Relaxed crystal structures

WO3 (P6mm), relaxed in r2SCAN+U:
{"group": "P6mm", "cell": {"a": 7.319, "c": 3.925}, "sites": [["W", "3c", 0.5, 0, 0.064], ["O", "3c", 0.5, 0, 0.5099], ["O", "6e", 0.2137, 0.7863, 0.0045]]}

HfO2 (I41/amd), no spin, relaxed in r2SCAN+U:
{"group": "I4_1/amd", "origin": 2, "cell": {"a": 3.993, "c": 10.545}, "sites": [["Hf", "4a", 0, 0.75, 0.125], ["O", "8e", 0, 0.25, 0.0771]]}

WO3 (P21/c), relaxed in r2SCAN+U:
{"group": "P2_1/c", "cell": {"a": 3.931, "b": 7.331, "c": 18.39, "beta": 90.08}, "sites": [["W", "4e", 0.0717, 0.0291, 0.0795], ["W", "4e", 0.9339, 0.2428, 0.2583], ["O", "4e", 0.5164, 0.0172, 0.0818], ["O", "4e", 0.4888, 0.2496, 0.2535], ["O", "4e", 0.0057, 0.1662, -0.0032], ["O", "4e", 1.0023, 0.1932, 0.1527], ["O", "4e", 0.0089, 0.8237, 0.1484], ["O", "4e", -0.0036, -0.0009, 0.2739]]}

WO3 (P-3), relaxed in r2SCAN:
{"group": "P-3", "cell": {"a": 12.309, "c": 3.928}, "sites": [["W", "6g", 0.5866, 0.1374, 0.0695], ["O", "6g", 0.5799, 0.1411, 0.5142], ["O", "6g", 0.5974, 0.996, 0.005], ["O", "6g", 0.7462, 0.2652, 0.0056]]}

WO3 (P2/c), relaxed in r2SCAN:
{"group": "P2/c", "cell": {"a": 12.326, "b": 3.905, "c": 24.686, "beta": 119.83}, "sites": [["W", "4g", 0.5881, 0.064, 0.8193], ["W", "4g", 0.8625, 0.0665, 0.9746], ["W", "4g", 0.5505, 0.0665, 0.9565], ["O", "4g", 0.5799, 0.5143, 0.821], ["O", "4g", 0.8589, 0.5146, 0.9689], ["O", "4g", 0.5618, 0.5147, 0.9603], ["O", "4g", 0.5977, 0.0149, 0.7484], ["O", "4g", 0.003, 0.005, 0.0504], ["O", "4g", 0.399, 0.0051, 0.9515], ["O", "4g", 0.7472, 0.0053, 0.8826], ["O", "4g", 0.7348, 0.0057, 0.9904], ["O", "4g", 0.5188, 0.0053, 0.877]]}

WO3 (Pmn21), relaxed in r2SCAN:
{"group": "Pmn2_1", "cell": {"a": 12.676, "b": 3.927, "c": 7.303}, "sites": [["W", "2a", 0, 0.0676, 0.018], ["W", "4b", 0.2623, 0.9333, 0.2302], ["O", "2a", 0, 0.5132, 0.0047], ["O", "4b", 0.2551, 0.4884, 0.2369], ["O", "4b", 0.1096, 0.0034, 0.1762], ["O", "4b", 0.1034, 0.0093, 0.8147], ["O", "4b", 0.2867, -0.0038, 0.9861]]}

WO3 (P213), relaxed in r2SCAN+U:
{"group": "P2_13", "cell": {"a": 10.278}, "sites": [["W", "4a", 0.1386, 0.1386, 0.1386], ["W", "12b", 0.1304, 0.868, 0.9013], ["O", "12b", 0.0702, 0.2579, 0.2487], ["O", "12b", 0.1814, 0.5072, 0.5014], ["O", "12b", 0.0635, 0.7498, 0.7567], ["O", "12b", 0.1849, -0.0027, 0.008]]}

WO3 (P212121), relaxed in r2SCAN:
{"group": "P2_12_12_1", "cell": {"a": 7.209, "b": 7.208, "c": 10.387}, "sites": [["W", "4a", 0.2608, 0.2137, 0.9968], ["W", "4a", 0.9635, 0.0135, 0.7469], ["O", "4a", 0.1791, 0.06, 0.8731], ["O", "4a", 0.8223, 0.446, 0.8782], ["O", "4a", 0.1924, 0.4312, 0.8749], ["O", "4a", 0.8062, 0.0743, 0.8739], ["O", "4a", 0.0022, 0.2502, 0.0549], ["O", "4a", -0.0027, 0.2553, 0.6951]]}
